Relaxed structures: Fd-3m LaRh2(110) on Fm-3m Al(110)

3 cells of LaRh2(110) on 11 of Al(110), with [1-12] along [3-3-2]; the film is strained by −0.1% and −0.1% in the plane and +0.3% along its normal. The learned potential PET-MAD placed the film on the substrate, for up to three pairs of terminations. DFT then relaxed up to 6 Å on each side of the interface, with the rest of the substrate held and the rest of the film rigid, and the same atoms of each slab alone.

The interface (99 Al, 30 La and 60 Rh atoms), relaxed in r2SCAN+rVV10:
189
Lattice="-8.4381 -3.9777 0 5.6254 -11.9332 0 0 0 38.4" pbc="T T F"
Al -2.813 -11.933 6.827
Al 0 -11.933 6.827
Al 2.812 -11.933 6.827
Al -5.626 -7.955 6.827
Al -2.813 -7.955 6.827
Al 0 -7.955 6.827
Al 2.812 -7.955 6.827
Al -5.626 -3.977 6.827
Al -2.813 -3.977 6.827
Al 0 -3.977 6.827
Al 0 0.001 6.827
Al -1.407 -13.923 8.146
Al -4.22 -9.946 8.146
Al -1.407 -9.946 8.146
Al 1.406 -9.946 8.146
Al 4.218 -9.946 8.146
Al -7.033 -5.968 8.146
Al -4.22 -5.968 8.146
Al -1.407 -5.968 8.146
Al 1.406 -5.968 8.146
Al -4.22 -1.99 8.146
Al -1.407 -1.99 8.146
Al -2.812 -11.935 9.619
Al 0.001 -11.935 9.619
Al 2.814 -11.935 9.619
Al -5.624 -7.957 9.619
Al -2.812 -7.957 9.619
Al 0.001 -7.957 9.619
Al 2.814 -7.957 9.619
Al -5.624 -3.979 9.619
Al -2.812 -3.979 9.619
Al 0.001 -3.979 9.619
Al 0.001 -0.001 9.619
Al -1.405 -13.924 10.988
Al -4.218 -9.946 10.988
Al -1.405 -9.946 10.988
Al 1.407 -9.946 10.988
Al 4.22 -9.946 10.988
Al -7.031 -5.968 10.988
Al -4.218 -5.968 10.988
Al -1.405 -5.968 10.988
Al 1.407 -5.968 10.988
Al -4.218 -1.991 10.988
Al -1.405 -1.991 10.988
Al -2.813 -11.933 12.429
Al 0 -11.933 12.429
Al 2.813 -11.933 12.429
Al -5.625 -7.955 12.429
Al -2.813 -7.955 12.429
Al 0 -7.956 12.429
Al 2.813 -7.955 12.429
Al -5.625 -3.978 12.429
Al -2.813 -3.978 12.429
Al 0 -3.978 12.429
Al 0 0 12.429
Al -1.371 -13.946 13.73
Al -1.417 -9.968 13.821
Al -4.227 -9.943 13.825
Al 1.411 -9.931 13.769
Al 4.265 -9.942 13.814
Al -1.429 -5.897 13.871
Al 1.361 -5.948 13.892
Al -1.427 -2.021 13.915
Al -6.979 -5.942 14.004
Al -4.244 -5.89 13.998
Al -4.233 -2.131 13.997
Al 0.026 -11.925 15.1
Al 2.756 -11.83 15.194
Al -2.768 -8.019 15.185
Al 0.001 -8.016 15.159
Al 2.864 -7.983 15.193
Al -2.813 -15.892 15.291
Al -2.754 -11.833 15.335
Al -5.633 -8.126 15.338
Al 0.052 -3.864 15.407
Al -2.72 -3.943 15.58
Al -5.447 -4.125 16.04
Al -1.307 -13.937 16.297
Al 1.425 -9.943 16.56
Al -1.242 -6.087 16.592
Al -1.284 -9.959 16.727
Al 4.32 -9.801 16.68
Al 1.473 -6.359 16.748
Al -4.159 -6.363 16.796
Al -1.746 -1.558 16.755
Al -7.526 -5.74 17.187
Al 1.052 -12.585 17.532
Al -4.462 -11.214 17.516
Al -3.583 -8.84 17.553
Al -6.327 -8.117 17.947
Al -1.804 -12.187 18.129
Al -0.702 -3.714 18.086
Al -3.35 -3.098 18.195
Rh -0.148 -14.574 18.297
Al -2.579 -15.148 18.625
Al 3.06 -10.998 18.723
Rh 0.285 -10.485 18.712
Al -1.086 -8.084 18.692
Al 1.738 -8.405 18.772
Rh 0.103 -5.918 18.78
Al -5.386 -5.034 18.835
Al -2.588 -5.689 18.855
Rh -1.032 -1.404 19.075
Rh -4.03 -12.851 19.179
Rh -4.379 -7.42 19.262
Rh -6.968 -4.287 20.596
La -2.459 -10.111 20.654
Rh 0.197 -8.24 20.744
La 2.666 -6.216 20.727
La 1.942 -12.832 20.849
Rh 4.643 -11.054 20.785
Rh 2.362 -9.724 20.782
Rh -2.138 -7.007 20.816
La 1.28 -3.13 20.785
La -1.291 -13.24 20.959
Rh -4.383 -5.432 21.014
La -1.939 -3.791 21.12
Rh -3.984 -12.589 22.046
Rh 0.223 -10.574 22.08
Rh -4.311 -7.915 22.061
Rh -0.067 -5.945 22.096
Rh -0.627 -1.328 22.113
Rh -4.997 -3.245 22.194
Rh -4.129 -10.236 23.405
La 1.758 -8.065 23.444
Rh 0.534 -12.865 23.512
Rh -1.839 -11.603 23.461
La 3.071 -11.097 23.48
La -1.542 -8.489 23.477
Rh 1.983 -4.928 23.454
Rh -0.351 -3.625 23.528
Rh -2.76 -2.296 23.5
La -2.129 -14.783 23.565
La -6.235 -5.772 23.553
La -2.945 -5.515 23.609
Rh -3.924 -12.561 24.808
Rh 0.295 -10.574 24.81
Rh -4.393 -7.922 24.81
Rh -0.174 -5.931 24.808
Rh -4.862 -3.279 24.808
Rh -0.643 -1.292 24.81
La -1.111 -13.059 26.161
La 2.17 -12.728 26.162
Rh 4.749 -10.903 26.161
La -2.518 -10.076 26.162
Rh 2.405 -9.58 26.161
Rh 0.061 -8.251 26.161
Rh -2.283 -6.928 26.161
La 2.639 -6.43 26.161
Rh -4.627 -5.6 26.161
Rh -6.97 -4.276 26.161
La -2.049 -3.778 26.161
La 1.232 -3.447 26.162
Rh -3.909 -12.543 27.534
Rh 0.283 -10.595 27.53
Rh -4.404 -7.943 27.53
Rh -0.159 -5.914 27.534
Rh -4.847 -3.262 27.534
Rh -0.654 -1.314 27.53
La -2.042 -14.71 28.767
La 3.104 -11.081 28.769
La -1.583 -8.429 28.769
La 1.708 -8.08 28.767
La -6.271 -5.777 28.769
La -2.98 -5.428 28.767
Rh 0.536 -12.894 28.936
Rh -1.812 -11.57 28.939
Rh -4.152 -10.242 28.936
Rh 1.939 -4.94 28.939
Rh -0.402 -3.612 28.936
Rh -2.749 -2.288 28.939
Rh -3.913 -12.547 30.242
Rh 0.292 -10.591 30.238
Rh -4.396 -7.939 30.238
Rh -0.163 -5.918 30.242
Rh -4.851 -3.266 30.242
Rh -0.646 -1.31 30.238
Rh 4.763 -10.911 31.382
Rh 2.413 -9.593 31.387
Rh 0.076 -8.259 31.382
Rh -2.275 -6.941 31.387
Rh -4.612 -5.608 31.382
Rh -6.962 -4.289 31.387
La -1.266 -13.306 31.585
La 2.319 -12.44 31.616
La -2.369 -9.788 31.616
La 2.485 -6.676 31.585
La -2.203 -4.024 31.585
La 1.382 -3.159 31.616

The strained slab of Fd-3m LaRh2(110) alone (30 La and 60 Rh atoms), relaxed in r2SCAN+rVV10:
90
Lattice="-8.4381 -3.9777 0 5.6254 -11.9332 0 0 0 25.6" pbc="T T F"
Rh -3.832 -12.453 6.793
Rh 0.249 -10.699 6.794
Rh -4.439 -8.047 6.794
Rh -0.082 -5.823 6.793
Rh -4.77 -3.171 6.793
Rh -0.688 -1.418 6.794
La -1.181 -13.218 7.542
La 2.276 -12.584 7.545
La -2.412 -9.932 7.545
La 2.57 -6.589 7.542
La -2.118 -3.937 7.542
La 1.338 -3.302 7.545
Rh 4.768 -10.912 8.041
Rh 2.425 -9.586 8.038
Rh 0.08 -8.26 8.041
Rh -2.262 -6.934 8.038
Rh -4.608 -5.608 8.041
Rh -6.95 -4.282 8.038
Rh -3.891 -12.545 9.349
Rh 0.302 -10.603 9.349
Rh -4.385 -7.951 9.349
Rh -0.141 -5.916 9.349
Rh -4.829 -3.264 9.349
Rh -0.635 -1.321 9.349
La -2.006 -14.681 10.59
Rh 0.55 -12.9 10.589
Rh -1.793 -11.574 10.59
La 3.106 -11.119 10.59
Rh -4.138 -10.248 10.589
La -1.582 -8.467 10.59
La 1.744 -8.052 10.59
La -6.27 -5.815 10.59
La -2.944 -5.4 10.59
Rh 1.957 -4.945 10.59
Rh -0.388 -3.619 10.589
Rh -2.731 -2.293 10.59
Rh -3.904 -12.568 11.993
Rh 0.316 -10.581 11.995
Rh -4.372 -7.929 11.995
Rh -0.153 -5.938 11.993
Rh -4.841 -3.286 11.993
Rh -0.622 -1.299 11.995
La -1.091 -13.066 13.347
La 2.191 -12.735 13.347
Rh 4.769 -10.91 13.346
La -2.497 -10.083 13.347
Rh 2.426 -9.587 13.347
Rh 0.082 -8.258 13.346
Rh -2.262 -6.935 13.347
La 2.659 -6.437 13.347
Rh -4.606 -5.607 13.346
Rh -6.95 -4.283 13.347
La -2.028 -3.785 13.347
La 1.253 -3.454 13.347
Rh -3.888 -12.55 14.719
Rh 0.304 -10.602 14.716
Rh -4.384 -7.95 14.716
Rh -0.138 -5.921 14.719
Rh -4.826 -3.269 14.719
Rh -0.633 -1.321 14.716
La -2.022 -14.717 15.953
La 3.125 -11.088 15.954
La -1.563 -8.436 15.954
La 1.729 -8.087 15.953
La -6.251 -5.784 15.954
La -2.959 -5.435 15.953
Rh 0.556 -12.901 16.121
Rh -1.791 -11.577 16.125
Rh -4.132 -10.249 16.121
Rh 1.959 -4.947 16.125
Rh -0.381 -3.619 16.121
Rh -2.728 -2.295 16.125
Rh -3.892 -12.554 17.427
Rh 0.313 -10.598 17.424
Rh -4.375 -7.947 17.424
Rh -0.142 -5.925 17.427
Rh -4.83 -3.273 17.427
Rh -0.625 -1.317 17.424
Rh 4.784 -10.918 18.567
Rh 2.434 -9.6 18.573
Rh 0.096 -8.266 18.567
Rh -2.254 -6.948 18.573
Rh -4.592 -5.615 18.567
Rh -6.942 -4.296 18.573
La -1.245 -13.313 18.77
La 2.34 -12.447 18.801
La -2.348 -9.795 18.801
La 2.506 -6.683 18.77
La -2.182 -4.031 18.77
La 1.402 -3.166 18.801

The interface (99 Al, 30 La and 60 Rh atoms), relaxed in r2SCAN+rVV10:
189
Lattice="-8.4381 -3.9777 0 5.6254 -11.9332 0 0 0 40.32" pbc="T T F"
Al -2.813 -11.933 7.35
Al 0 -11.933 7.35
Al 2.812 -11.933 7.35
Al -5.626 -7.955 7.35
Al -2.813 -7.955 7.35
Al 0 -7.955 7.35
Al 2.812 -7.955 7.35
Al -5.626 -3.977 7.35
Al -2.813 -3.977 7.35
Al 0 -3.977 7.35
Al 0 0.001 7.35
Al -1.407 -13.923 8.669
Al -4.22 -9.946 8.669
Al -1.407 -9.946 8.669
Al 1.406 -9.946 8.669
Al 4.218 -9.946 8.669
Al -7.033 -5.968 8.669
Al -4.22 -5.968 8.669
Al -1.407 -5.968 8.669
Al 1.406 -5.968 8.669
Al -4.22 -1.99 8.669
Al -1.407 -1.99 8.669
Al -2.812 -11.935 10.142
Al 0.001 -11.935 10.142
Al 2.814 -11.935 10.142
Al -5.624 -7.957 10.142
Al -2.812 -7.957 10.142
Al 0.001 -7.957 10.142
Al 2.814 -7.957 10.142
Al -5.624 -3.979 10.142
Al -2.812 -3.979 10.142
Al 0.001 -3.979 10.142
Al 0.001 -0.001 10.142
Al -1.405 -13.924 11.511
Al -4.218 -9.946 11.511
Al -1.405 -9.946 11.511
Al 1.407 -9.946 11.511
Al 4.22 -9.946 11.511
Al -7.031 -5.968 11.511
Al -4.218 -5.968 11.511
Al -1.405 -5.968 11.511
Al 1.407 -5.968 11.511
Al -4.218 -1.991 11.511
Al -1.405 -1.991 11.511
Al -2.813 -11.933 12.952
Al 0 -11.933 12.952
Al 2.813 -11.933 12.952
Al -5.625 -7.955 12.952
Al -2.813 -7.955 12.952
Al 0 -7.956 12.952
Al 2.813 -7.955 12.952
Al -5.625 -3.978 12.952
Al -2.813 -3.978 12.952
Al 0 -3.978 12.952
Al 0 0 12.952
Al -4.202 -9.949 14.33
Al -1.399 -9.961 14.355
Al 1.413 -9.982 14.395
Al 4.269 -9.949 14.372
Al -7.058 -6.017 14.4
Al -4.198 -5.977 14.417
Al 1.348 -5.978 14.352
Al -1.457 -5.942 14.418
Al -4.186 -2.01 14.38
Al -1.431 -2.023 14.431
Al -1.375 -13.906 14.461
Al -0.077 -8.037 15.721
Al 2.812 -7.953 15.737
Al -5.56 -4.027 15.722
Al -2.704 -11.858 15.815
Al 2.849 -11.867 15.84
Al -5.679 -8.061 15.761
Al -2.783 -7.909 15.807
Al -8.384 -4.049 15.793
Al 0.033 -11.9 15.931
Al -0.138 -4.103 15.956
Al -2.829 -4.759 16.616
Al 1.398 -13.897 17.111
Al -4.181 -9.889 17.055
Al 4.252 -9.676 17.085
Al 1.253 -6.226 17.099
Al -1.363 -9.91 17.249
Al -6.981 -6.264 17.241
Al -1.422 -2.019 17.215
Al -1.354 -14.114 17.355
Al 1.323 -9.106 17.881
Al -4.347 -7.198 17.957
Al -1.357 -7.432 18.256
Al -5.221 -4.498 18.258
Al 3.116 -11.482 18.459
Al -8.224 -4.261 18.508
Al -1.787 -11.946 18.885
Al -0.583 -4.872 18.872
Al 3.584 -7.609 18.966
Rh -3.021 -5.463 18.97
Al 2.305 -4.908 19.099
Al -3.039 -2.982 19.208
Rh -3.212 -13.94 19.287
Rh 0.984 -7.111 19.398
Al 1.111 -12.486 19.717
Al -3.395 -9.332 19.702
Al 0.415 -2.62 19.88
Rh -3.145 -11.551 20.891
La -0.496 -9.766 20.896
Rh -0.847 -12.827 21.045
Rh 0.785 -4.839 21.021
Rh -1.622 -3.662 20.999
Rh -5.399 -10.203 21.07
La -6.479 -3.7 21.111
La 2.721 -9.492 21.189
La 4.136 -12.483 21.303
La -5.049 -6.864 21.26
La -1.686 -6.714 21.323
Rh -4.006 -2.306 21.356
Rh -3.235 -9.172 22.332
Rh 0.919 -7.262 22.334
Rh -2.959 -13.853 22.36
Rh 1.297 -11.819 22.428
Rh 0.51 -2.49 22.41
Rh -3.651 -4.641 22.454
La -1.435 -11.32 23.726
La -4.71 -11.681 23.795
Rh 3.472 -10.892 23.843
Rh 1.148 -9.529 23.796
La -6.076 -8.691 23.777
Rh -1.17 -8.238 23.811
Rh -5.861 -5.513 23.809
Rh -8.207 -4.198 23.805
La -0.057 -14.3 23.941
Rh -3.531 -6.922 23.864
La -0.862 -5.026 23.903
La -2.351 -2.116 23.908
Rh -2.832 -13.783 25.064
Rh -3.294 -9.254 25.118
Rh 0.958 -7.167 25.056
Rh -3.727 -4.548 25.1
Rh 0.471 -2.552 25.143
Rh 1.373 -11.846 25.157
Rh -0.722 -12.861 26.487
La 4.199 -12.363 26.487
Rh -3.066 -11.533 26.487
Rh -5.41 -10.21 26.487
La -0.488 -9.711 26.487
La 2.793 -9.38 26.488
La -5.176 -7.06 26.487
La -1.895 -6.728 26.488
Rh 0.684 -4.903 26.487
La -6.583 -4.076 26.488
Rh -1.66 -3.58 26.487
Rh -4.004 -2.252 26.487
Rh -2.849 -13.883 27.794
Rh 0.902 -7.253 27.794
Rh -3.786 -4.601 27.794
Rh 1.396 -11.852 27.857
Rh -3.292 -9.2 27.857
Rh 0.458 -2.57 27.857
La -1.417 -11.345 29.142
La -6.105 -8.694 29.142
La -2.355 -2.064 29.142
La -0.06 -14.417 29.206
La -4.748 -11.765 29.206
La -0.997 -5.136 29.206
Rh 3.494 -10.86 29.262
Rh 1.166 -9.542 29.261
Rh -1.193 -8.208 29.262
Rh -3.522 -6.89 29.261
Rh -5.881 -5.556 29.262
Rh -8.209 -4.239 29.261
Rh -2.819 -13.838 30.44
Rh 0.931 -7.209 30.44
Rh -3.757 -4.557 30.44
Rh 1.403 -11.835 30.579
Rh -3.285 -9.183 30.579
Rh 0.465 -2.554 30.579
Rh -0.722 -12.846 31.721
Rh -3.074 -11.532 31.716
Rh -5.41 -10.195 31.721
Rh 0.676 -4.903 31.716
Rh -1.659 -3.565 31.721
Rh -4.011 -2.251 31.716
La 4.127 -12.475 31.978
La -0.561 -9.823 31.978
La -5.249 -7.171 31.978
La 2.967 -9.05 32.32
La -1.72 -6.398 32.32
La -6.408 -3.746 32.32
Rh -2.943 -14.04 32.959
Rh 0.808 -7.41 32.959
Rh -3.88 -4.759 32.959

The strained slab of Fd-3m LaRh2(110) alone (30 La and 60 Rh atoms), relaxed in r2SCAN+rVV10:
90
Lattice="-8.4381 -3.9777 0 5.6254 -11.9332 0 0 0 26.88" pbc="T T F"
La -5.95 -3.089 6.669
Rh -2.485 -14.027 7.178
Rh -4.002 -4.456 7.175
Rh 0.978 -7.601 7.308
La 2.956 -9.229 8.138
La -1.662 -6.482 8.108
La -0.561 -9.869 8.352
La -5.368 -6.817 8.434
Rh -3.078 -11.635 8.524
Rh 0.71 -5.058 8.527
Rh -1.631 -3.751 8.477
La -0.956 -0.582 8.454
Rh -0.594 -12.791 8.616
Rh -5.367 -10.24 8.587
Rh -3.824 -2.193 8.622
Rh 1.543 -11.825 9.73
Rh -3.225 -9.249 9.697
Rh -2.787 -13.919 9.797
Rh -3.706 -4.655 9.787
Rh 0.465 -2.716 9.756
Rh 0.998 -7.308 9.857
La -5.734 -2.76 10.771
Rh -1.123 -8.284 11.009
Rh -3.438 -6.969 11.014
La -4.628 -11.795 11.124
Rh 3.567 -10.897 11.072
Rh 1.227 -9.596 11.074
La -6.003 -8.783 11.094
Rh -5.83 -5.706 11.077
La -0.92 -5.157 11.143
Rh -8.213 -4.357 11.105
La -2.373 -2.116 11.129
La -1.307 -11.47 11.16
Rh -2.732 -13.924 12.431
Rh 1.454 -11.95 12.418
Rh -3.207 -9.281 12.414
Rh -3.72 -4.642 12.425
Rh 0.969 -7.281 12.45
Rh 0.51 -2.668 12.467
Rh -0.658 -12.944 13.796
La 4.263 -12.446 13.796
Rh -3.003 -11.616 13.796
Rh -5.346 -10.292 13.796
La -0.425 -9.794 13.796
La 2.857 -9.463 13.796
La -5.112 -7.142 13.796
La -1.831 -6.811 13.796
Rh 0.748 -4.986 13.796
La -6.519 -4.159 13.796
Rh -1.596 -3.663 13.796
Rh -3.94 -2.334 13.796
Rh -2.785 -13.965 15.103
Rh 0.965 -7.335 15.103
Rh -3.723 -4.684 15.103
Rh 1.46 -11.934 15.165
Rh -3.228 -9.282 15.165
Rh 0.522 -2.653 15.165
La 0.004 -14.5 16.515
La -4.684 -11.848 16.515
La -1.354 -11.428 16.451
La -6.042 -8.776 16.451
La -0.934 -5.218 16.515
La -2.291 -2.147 16.451
Rh 3.558 -10.943 16.571
Rh 1.23 -9.625 16.57
Rh -1.13 -8.291 16.571
Rh -3.458 -6.973 16.57
Rh -5.817 -5.639 16.571
Rh -8.146 -4.321 16.57
Rh -2.756 -13.921 17.749
Rh 0.995 -7.292 17.749
Rh -3.693 -4.64 17.749
Rh 1.467 -11.918 17.887
Rh -3.221 -9.266 17.887
Rh 0.529 -2.636 17.887
Rh -0.658 -12.929 19.029
Rh -3.01 -11.615 19.024
Rh -5.346 -10.277 19.029
Rh 0.74 -4.985 19.024
Rh -1.596 -3.648 19.029
Rh -3.948 -2.333 19.024
La 4.19 -12.557 19.286
La -0.497 -9.906 19.286
La -5.185 -7.254 19.286
La 3.031 -9.133 19.629
La -1.657 -6.481 19.629
La -6.345 -3.829 19.629
Rh -2.879 -14.123 20.268
Rh 0.871 -7.493 20.268
Rh -3.817 -4.841 20.268

The interface (99 Al, 30 La and 60 Rh atoms), relaxed in r2SCAN+rVV10:
189
Lattice="-8.4381 -3.9777 0 5.6254 -11.9332 0 0 0 38.4" pbc="T T F"
Al -2.813 -11.933 6.518
Al 0 -11.933 6.518
Al 2.812 -11.933 6.518
Al -5.626 -7.955 6.518
Al -2.813 -7.955 6.518
Al 0 -7.955 6.518
Al 2.812 -7.955 6.518
Al -5.626 -3.977 6.518
Al -2.813 -3.977 6.518
Al 0 -3.977 6.518
Al 0 0.001 6.518
Al -1.407 -13.923 7.837
Al -4.22 -9.946 7.837
Al -1.407 -9.946 7.837
Al 1.406 -9.946 7.837
Al 4.218 -9.946 7.837
Al -7.033 -5.968 7.837
Al -4.22 -5.968 7.837
Al -1.407 -5.968 7.837
Al 1.406 -5.968 7.837
Al -4.22 -1.99 7.837
Al -1.407 -1.99 7.837
Al -2.812 -11.935 9.31
Al 0.001 -11.935 9.31
Al 2.814 -11.935 9.31
Al -5.624 -7.957 9.31
Al -2.812 -7.957 9.31
Al 0.001 -7.957 9.31
Al 2.814 -7.957 9.31
Al -5.624 -3.979 9.31
Al -2.812 -3.979 9.31
Al 0.001 -3.979 9.31
Al 0.001 -0.001 9.31
Al -1.405 -13.924 10.679
Al -4.218 -9.946 10.679
Al -1.405 -9.946 10.679
Al 1.407 -9.946 10.679
Al 4.22 -9.946 10.679
Al -7.031 -5.968 10.679
Al -4.218 -5.968 10.679
Al -1.405 -5.968 10.679
Al 1.407 -5.968 10.679
Al -4.218 -1.991 10.679
Al -1.405 -1.991 10.679
Al -2.813 -11.933 12.12
Al 0 -11.933 12.12
Al 2.813 -11.933 12.12
Al -5.625 -7.955 12.12
Al -2.813 -7.955 12.12
Al 0 -7.956 12.12
Al 2.813 -7.955 12.12
Al -5.625 -3.978 12.12
Al -2.813 -3.978 12.12
Al 0 -3.978 12.12
Al 0 0 12.12
Al -1.419 -13.921 13.444
Al -4.223 -9.983 13.538
Al -4.208 -2.003 13.469
Al -1.386 -2.021 13.54
Al -1.423 -9.935 13.584
Al 1.366 -9.905 13.567
Al 4.2 -9.913 13.568
Al -7.048 -6.012 13.597
Al 1.387 -5.965 13.633
Al -4.155 -5.94 13.569
Al -1.364 -5.903 13.645
Al -5.616 -7.946 14.84
Al -0.06 -11.936 14.936
Al 2.798 -11.832 14.909
Al -2.776 -7.91 14.941
Al -5.58 -4.015 14.924
Al -0.053 -0.078 14.874
Al -2.668 -3.897 15.032
Al -2.848 -11.988 15.069
Al 2.759 -8.042 15.07
Al -0.044 -7.911 15.07
Al 0.047 -3.893 15.44
Al -1.499 -14.141 16.075
Al 1.42 -13.791 16.118
Al -4.154 -9.912 16.261
Al -4.053 -5.712 16.412
Al -1.294 -10.102 16.505
Al 4.209 -10.144 16.57
Al 1.533 -5.982 16.563
Al -1.491 -1.6 16.602
Al -7.181 -5.406 16.855
Al 1.432 -11.043 17.102
Al -5.575 -7.596 17.352
Al -0.978 -6.135 17.491
Al 0.508 -8.507 17.632
Al -2.899 -8.012 17.576
Al 3.136 -7.824 17.765
Al -2.402 -3.859 17.784
Al -5.215 -3.506 17.846
Al -0.898 -12.624 17.998
Al -2.225 -15.042 18.594
Al 1.789 -13.236 18.742
Al -2.873 -10.713 18.685
Al 0.722 -4.213 18.651
Rh 1.126 -6.661 19.059
Rh -1.28 -4.977 19.728
Rh -0.241 -14.175 19.897
Rh -2.519 -12.813 19.93
La 3.35 -10.409 19.864
Rh -3.549 -3.595 19.889
La -5.893 -5.571 20.007
La -0.95 -1.769 20.02
Rh 3.54 -7.544 20.095
La 0.081 -10.762 20.182
La -4.856 -8.716 20.157
La -1.494 -7.841 20.258
Rh -2.407 -15.287 21.155
Rh 1.928 -13.061 21.23
Rh 0.886 -3.936 21.204
Rh -2.723 -10.467 21.305
Rh 1.368 -8.387 21.325
Rh -3.286 -5.846 21.351
Rh 1.677 -10.804 22.645
Rh -5.422 -6.912 22.648
Rh 0.683 -1.61 22.616
La -0.94 -12.682 22.651
Rh 3.983 -12.166 22.666
La 4.254 -9.086 22.747
Rh -3.073 -8.203 22.748
La -5.201 -3.723 22.686
La -1.922 -3.36 22.73
Rh -0.697 -9.496 22.777
La -0.438 -6.284 22.76
La 2.807 -6.117 22.847
Rh -2.306 -15.159 23.938
Rh 1.837 -13.172 23.953
Rh -2.824 -10.561 23.997
Rh 1.429 -8.511 24.017
Rh -3.31 -5.848 23.997
Rh 0.918 -3.908 23.977
Rh -0.241 -14.168 25.367
Rh -2.585 -12.839 25.367
La -0.007 -11.018 25.367
La 3.275 -10.686 25.368
La -4.695 -8.366 25.367
La -1.413 -8.034 25.368
Rh 3.51 -7.538 25.367
Rh 1.166 -6.21 25.367
La -6.101 -5.383 25.368
Rh -1.178 -4.886 25.367
Rh -3.522 -3.558 25.367
La -0.944 -1.736 25.367
Rh -2.351 -15.16 26.718
Rh 1.868 -13.173 26.72
Rh -2.82 -10.521 26.72
Rh 1.399 -8.53 26.718
Rh -3.289 -5.878 26.718
Rh 0.931 -3.891 26.72
La -0.915 -12.616 28.129
Rh 3.981 -12.182 28.124
Rh 1.636 -10.851 28.123
La -5.603 -9.964 28.129
Rh -0.707 -9.53 28.124
La 4.175 -9.086 28.129
Rh -3.052 -8.199 28.123
Rh -5.394 -6.878 28.124
La -0.513 -6.434 28.129
La -5.201 -3.783 28.129
La -1.853 -3.334 28.129
Rh 0.699 -1.57 28.123
Rh -2.373 -15.204 29.402
Rh 1.891 -13.129 29.399
Rh -2.797 -10.477 29.399
Rh 1.377 -8.575 29.402
Rh -3.311 -5.923 29.402
Rh 0.953 -3.848 29.399
Rh -0.239 -14.171 30.669
Rh -2.586 -12.842 30.667
Rh 3.512 -7.541 30.669
Rh 1.165 -6.213 30.667
Rh -1.176 -4.89 30.669
Rh -3.523 -3.561 30.667
La -0.111 -11.193 31.222
La 3.366 -10.514 31.218
La -4.799 -8.541 31.222
La -1.321 -7.862 31.218
La -6.009 -5.21 31.218
La -1.048 -1.911 31.222
Rh -2.389 -15.233 31.917
Rh 1.914 -13.099 31.917
Rh -2.774 -10.447 31.917
Rh 1.361 -8.603 31.917
Rh -3.327 -5.951 31.917
Rh 0.976 -3.817 31.917

The strained slab of Fd-3m LaRh2(110) alone (30 La and 60 Rh atoms), relaxed in r2SCAN+rVV10:
90
Lattice="-8.4381 -3.9777 0 5.6254 -11.9332 0 0 0 25.6" pbc="T T F"
La 0.069 -11.385 6.849
La -1.003 -7.878 6.831
La -5.679 -5.238 6.837
La 3.651 -10.55 6.857
La -4.587 -8.733 6.853
La -0.823 -2.087 6.869
Rh -0.032 -14.534 7.049
Rh -0.971 -5.252 7.048
Rh -2.145 -12.795 7.063
Rh 3.715 -7.907 7.051
Rh 1.611 -6.162 7.068
Rh -3.077 -3.511 7.072
Rh -2.319 -15.191 8.179
Rh 1.91 -13.131 8.179
Rh -2.78 -10.478 8.175
Rh 1.428 -8.563 8.177
Rh -3.258 -5.913 8.174
Rh 0.971 -3.845 8.176
Rh 3.984 -12.15 9.466
Rh 1.638 -10.83 9.494
Rh -0.705 -9.5 9.461
Rh -3.048 -8.179 9.496
Rh -5.392 -6.848 9.463
Rh 0.704 -1.546 9.5
La -0.928 -12.637 9.685
La 4.21 -9.015 9.684
La -0.481 -6.368 9.683
La 2.817 -6.003 9.683
La -5.168 -3.715 9.682
La -1.871 -3.355 9.682
Rh -2.378 -15.14 10.882
Rh 1.882 -13.128 10.885
Rh -2.805 -10.478 10.884
Rh 1.371 -8.511 10.88
Rh -3.316 -5.86 10.88
Rh 0.944 -3.848 10.884
Rh -0.244 -14.14 12.27
Rh -2.588 -12.812 12.27
La -0.01 -10.99 12.27
La 3.271 -10.658 12.271
La -4.698 -8.338 12.27
La -1.417 -8.007 12.271
Rh 3.506 -7.51 12.27
Rh 1.162 -6.182 12.27
La -6.105 -5.355 12.271
Rh -1.181 -4.859 12.27
Rh -3.526 -3.53 12.27
La -0.948 -1.708 12.27
Rh -2.355 -15.132 13.621
Rh 1.865 -13.145 13.623
Rh -2.823 -10.493 13.623
Rh 1.396 -8.502 13.621
Rh -3.292 -5.851 13.621
Rh 0.927 -3.864 13.623
La -0.918 -12.588 15.032
Rh 3.978 -12.154 15.027
Rh 1.633 -10.823 15.026
La -5.606 -9.936 15.032
Rh -0.71 -9.502 15.027
La 4.171 -9.058 15.032
Rh -3.055 -8.171 15.026
Rh -5.398 -6.851 15.027
La -0.516 -6.407 15.032
La -5.204 -3.755 15.032
La -1.856 -3.307 15.032
Rh 0.695 -1.542 15.026
Rh -2.377 -15.177 16.305
Rh 1.887 -13.101 16.302
Rh -2.801 -10.45 16.302
Rh 1.374 -8.547 16.305
Rh -3.314 -5.895 16.305
Rh 0.95 -3.82 16.302
Rh -0.242 -14.143 17.573
Rh -2.589 -12.814 17.57
Rh 3.508 -7.513 17.573
Rh 1.161 -6.185 17.57
Rh -1.18 -4.862 17.573
Rh -3.526 -3.533 17.57
La -0.114 -11.165 18.125
La 3.363 -10.486 18.121
La -4.802 -8.513 18.125
La -1.325 -7.835 18.121
La -6.013 -5.183 18.121
La -1.052 -1.883 18.125
Rh -2.392 -15.205 18.82
Rh 1.91 -13.071 18.82
Rh -2.778 -10.419 18.82
Rh 1.358 -8.575 18.82
Rh -3.33 -5.923 18.82
Rh 0.973 -3.79 18.82
